Relaxed crystal structures

CuTa2Se4 (Pmn21), relaxed in r2SCAN:
{"group": "Pmn2_1", "cell": {"a": 3.499, "b": 6.068, "c": 13.535}, "sites": [["Ta", "2a", 0, 0.1038, 0.25], ["Ta", "2a", 0, 0.4353, 0.7517], ["Se", "2a", 0, 0.4307, 0.1241], ["Se", "2a", 0, 0.4174, 0.3763], ["Se", "2a", 0, 0.0933, 0.6323], ["Se", "2a", 0, 0.084, 0.8671], ["Cu", "2a", 0, 0.0861, 0.0384]]}

Ta3Se2 (I4/mmm), relaxed in r2SCAN:
{"group": "I4/mmm", "cell": {"a": 3.385, "c": 17.553}, "sites": [["Ta", "2a", 0, 0, 0], ["Ta", "4e", 0, 0, 0.4113], ["Se", "4e", 0, 0, 0.1597]]}

LiTa2Se4 (Pmma), relaxed in r2SCAN:
{"group": "Pmma", "cell": {"a": 13.617, "b": 3.481, "c": 6.032}, "sites": [["Li", "2a", 0, 0, 0], ["Ta", "2e", 0.25, 0, 0.0247], ["Ta", "2f", 0.25, 0.5, 0.4938], ["Se", "4i", 0.1254, 0, 0.3465], ["Se", "4j", 0.1314, 0.5, 0.839]]}

Li5Ta6Se12 (P-31m), relaxed in r2SCAN:
{"group": "P-31m", "cell": {"a": 6.055, "c": 13.58}, "sites": [["Li", "1a", 0, 0, 0], ["Li", "2c", "1/3", "2/3", 0], ["Li", "2d", "1/3", "2/3", 0.5], ["Ta", "2e", 0, 0, 0.25], ["Ta", "4h", "1/3", "2/3", 0.2502], ["Se", "6k", 0.3335, 0, 0.1279], ["Se", "6k", 0.3308, 0, 0.3713]]}

BaTa8Se5 (Cmmm), relaxed in r2SCAN:
{"group": "Cmmm", "cell": {"a": 4.754, "b": 26.573, "c": 4.748}, "sites": [["Ba", "2a", 0, 0, 0], ["Se", "2c", 0.5, 0, 0.5], ["Se", "4i", 0, 0.3867, 0], ["Se", "4j", 0, 0.1131, 0.5], ["Ta", "4i", 0, 0.1599, 0], ["Ta", "4i", 0, 0.2789, 0], ["Ta", "4j", 0, 0.3406, 0.5], ["Ta", "4j", 0, 0.2211, 0.5]]}

Li2Ta7Se12 (P-31m), relaxed in r2SCAN:
{"group": "P-31m", "cell": {"a": 6.021, "c": 13.397}, "sites": [["Ta", "1a", 0, 0, 0], ["Li", "2d", "1/3", "2/3", 0.5], ["Ta", "2e", 0, 0, 0.2438], ["Ta", "4h", "1/3", "2/3", 0.2439], ["Se", "6k", 0.3379, 0, 0.1197], ["Se", "6k", 0.3311, 0, 0.3681]]}

Li5Ta6Se12 (P-31m), relaxed in r2SCAN:
{"group": "P-31m", "cell": {"a": 6.04, "c": 13.753}, "sites": [["Li", "1a", 0, 0, 0], ["Li", "2c", "1/3", "2/3", 0], ["Li", "2d", "1/3", "2/3", 0.5], ["Ta", "6k", 0.6667, 0, 0.2499], ["Se", "6k", 0.3333, 0, 0.1283], ["Se", "6k", 0.3326, 0, 0.37]]}

Li5Ta6Se12 (P31m), relaxed in r2SCAN:
{"group": "P31m", "cell": {"a": 6.05, "c": 13.648}, "sites": [["Li", "1a", 0, 0, 0], ["Li", "2b", "1/3", "2/3", 0.0003], ["Li", "2b", "1/3", "2/3", 0.4902], ["Ta", "1a", 0, 0, 0.2454], ["Ta", "2b", "1/3", "2/3", 0.2456], ["Se", "3c", 0.3335, 0, 0.1238], ["Se", "3c", 0.3303, 0, 0.3662], ["Ta", "3c", 0.3324, 0, 0.7455], ["Se", "3c", 0.6664, 0, 0.8676], ["Se", "3c", 0.6669, 0, 0.6247]]}

Li5Ta6Se12 (Pnnm), relaxed in r2SCAN:
{"group": "Pnnm", "cell": {"a": 13.595, "b": 6.053, "c": 10.484}, "sites": [["Li", "4e", 0, 0, 0.3249], ["Li", "2d", 0, 0.5, 0.5], ["Li", "4f", 0, 0.5, 0.1592], ["Ta", "4g", 0.2508, -0.0002, 0], ["Ta", "8h", 0.2494, -0.0002, 0.3333], ["Se", "4g", 0.1298, 0.3302, 0], ["Se", "8h", 0.1276, 0.3336, 0.3322], ["Se", "4g", 0.3731, 0.3338, 0], ["Se", "8h", 0.3708, 0.3337, 0.3357]]}

Li5Ta6Se12 (Cm), relaxed in r2SCAN:
{"group": "Cm", "cell": {"a": 6.25, "b": 10.847, "c": 13.303, "beta": 91.01}, "sites": [["Li", "2a", 0.333, 0, 0], ["Li", "4b", 0.7967, 0.1772, 0], ["Li", "4b", 0.793, 0.1737, 0.5069], ["Ta", "2a", 0.2503, 0, 0.2581], ["Ta", "4b", 0.8501, 0.142, 0.2601], ["Ta", "2a", 0.2367, 0, 0.7575], ["Ta", "4b", 0.834, 0.1366, 0.7585], ["Se", "2a", -0.0166, 0, 0.4012], ["Se", "4b", -0.018, 0.3341, 0.3674], ["Se", "2a", 0.6323, 0, 0.1417], ["Se", "4b", 0.1512, 0.1723, 0.1354], ["Se", "2a", -0.0291, 0, 0.9019], ["Se", "4b", -0.029, 0.3338, 0.8691], ["Se", "2a", 0.6153, 0, 0.6386], ["Se", "4b", 0.1382, 0.1726, 0.6375]]}
